Relaxed structures: Hg0.25Mg0.75S0.375Se0.3125Te0.3125/In0.1875Al0.8125As0.375Sb0.625 on GaSb(110)

Each layer is strained to the substrate's lattice, and an alloy is one quasirandom cell.

A superlattice of the two layers (Al26As12Hg8In6Mg24S12Sb20Se10Te10), relaxed in r2SCAN:
128
Lattice="8.6394 0 0 0 12.218 0 0 0 33.8718" pbc="T T T"
Se 2.121 4.516 0.938
Hg 4.312 6.336 0.854
Mg 8.558 12.013 0.881
Se 2.099 10.523 1.037
S 6.528 10.495 0.957
Mg 4.389 11.827 0.98
Te 6.524 4.519 1.094
Mg 0.139 6.156 1.159
Mg 2.165 2.956 2.948
Mg 6.499 8.827 2.899
Te 4.35 1.333 3.149
Te 8.63 1.315 3.191
S 0.011 7.544 3.192
S 4.315 7.679 3.181
Mg 2.147 8.926 3.23
Mg 6.493 3.052 3.436
Te 2.105 4.556 5.198
Te 6.587 10.337 5.224
Mg 8.426 6.139 5.265
Hg 4.383 6.173 5.313
S 2.121 10.331 5.289
S 6.528 4.539 5.37
Mg 0.242 11.899 5.4
Hg 4.256 11.871 5.369
Mg 6.501 2.862 7.227
Mg 2.215 8.966 7.343
Se 8.565 1.237 7.423
Hg 2.156 2.781 7.376
Se 0.021 7.551 7.421
S 4.315 7.662 7.441
Se 4.402 1.306 7.501
Mg 6.44 8.878 7.546
Mg 4.4 11.796 9.439
Mg 8.556 11.818 9.443
Te 6.574 4.492 9.494
Se 2.106 4.553 9.455
Hg 4.291 6.084 9.547
Se 2.157 10.438 9.487
S 6.481 10.415 9.458
Mg 0.138 6.176 9.586
Mg 2.142 2.932 11.396
Mg 6.498 8.883 11.391
Te 4.354 1.337 11.591
S 0.004 7.591 11.611
S 4.317 7.714 11.6
Te 0.001 1.244 11.692
Mg 2.142 8.976 11.667
Mg 6.527 3.032 11.837
Te 2.053 4.569 13.598
Hg 4.364 6.068 13.637
S 6.544 4.577 13.736
Mg 8.43 6.176 13.667
Te 6.587 10.334 13.724
S 2.131 10.318 13.76
Hg 4.266 11.882 13.852
Mg 0.254 11.897 13.985
Mg 6.497 3.016 15.69
Mg 2.239 9.003 15.835
Se 8.601 1.435 15.881
Se 4.349 1.47 15.894
Se 0.015 7.536 15.937
S 4.308 7.528 15.928
Hg 2.151 3.127 16.048
Mg 6.402 8.873 16.035
Sb 6.496 4.696 17.919
Al 4.349 6.267 17.876
Sb 2.136 10.871 17.934
Sb 6.475 10.934 17.885
Al 4.301 0.21 18.004
Al 8.633 0.207 18.011
Al 8.619 6.286 18.061
Sb 2.162 4.783 18.159
As 4.317 1.717 19.961
Al 6.497 3.033 20.02
Sb 4.23 7.895 19.971
As 8.625 1.609 20.081
Al 2.129 2.978 20.112
As 0.087 7.79 20.052
Al 2.013 9.387 20.141
In 6.6 9.388 20.183
Al 0.013 6.315 22.045
In 4.291 0.083 22.079
Sb 6.612 4.61 22.143
In 4.307 6.157 22.138
Al 0.003 0.176 22.195
Sb 2.02 4.589 22.204
As 2.01 10.854 22.165
As 6.602 10.951 22.296
Al 2.111 9.456 24.222
As 0.003 1.624 24.297
Sb 4.303 1.748 24.349
Al 6.631 3.12 24.328
Sb 8.631 7.83 24.271
Sb 4.313 7.938 24.293
Al 6.512 9.46 24.254
Al 1.995 3.111 24.369
Al 0.001 0.317 26.424
Al 4.302 6.255 26.37
Sb 6.501 10.986 26.432
Al 4.287 0.231 26.526
Sb 2.114 4.705 26.49
Sb 6.516 4.724 26.471
Al 0.01 6.346 26.523
Sb 2.103 10.91 26.482
As 8.628 1.63 28.541
As 4.307 1.727 28.478
Al 6.497 3.021 28.547
Sb 4.215 7.837 28.495
Al 2.121 3.015 28.568
As 0.087 7.744 28.572
Al 2 9.334 28.661
In 6.595 9.325 28.686
In 4.28 0.104 30.573
Al 0.001 0.192 30.628
Al 0.012 6.29 30.567
As 1.999 10.866 30.645
Sb 2.01 4.545 30.736
Sb 6.615 4.57 30.704
In 4.3 6.098 30.653
As 6.599 10.956 30.784
Sb 4.301 8.056 32.651
Al 2.041 9.433 32.685
Al 6.564 9.45 32.746
As 0.009 1.5 32.762
Al 6.617 2.933 32.802
Sb 8.623 7.788 32.768
Sb 4.294 1.6 32.922
Al 2.003 2.998 32.88
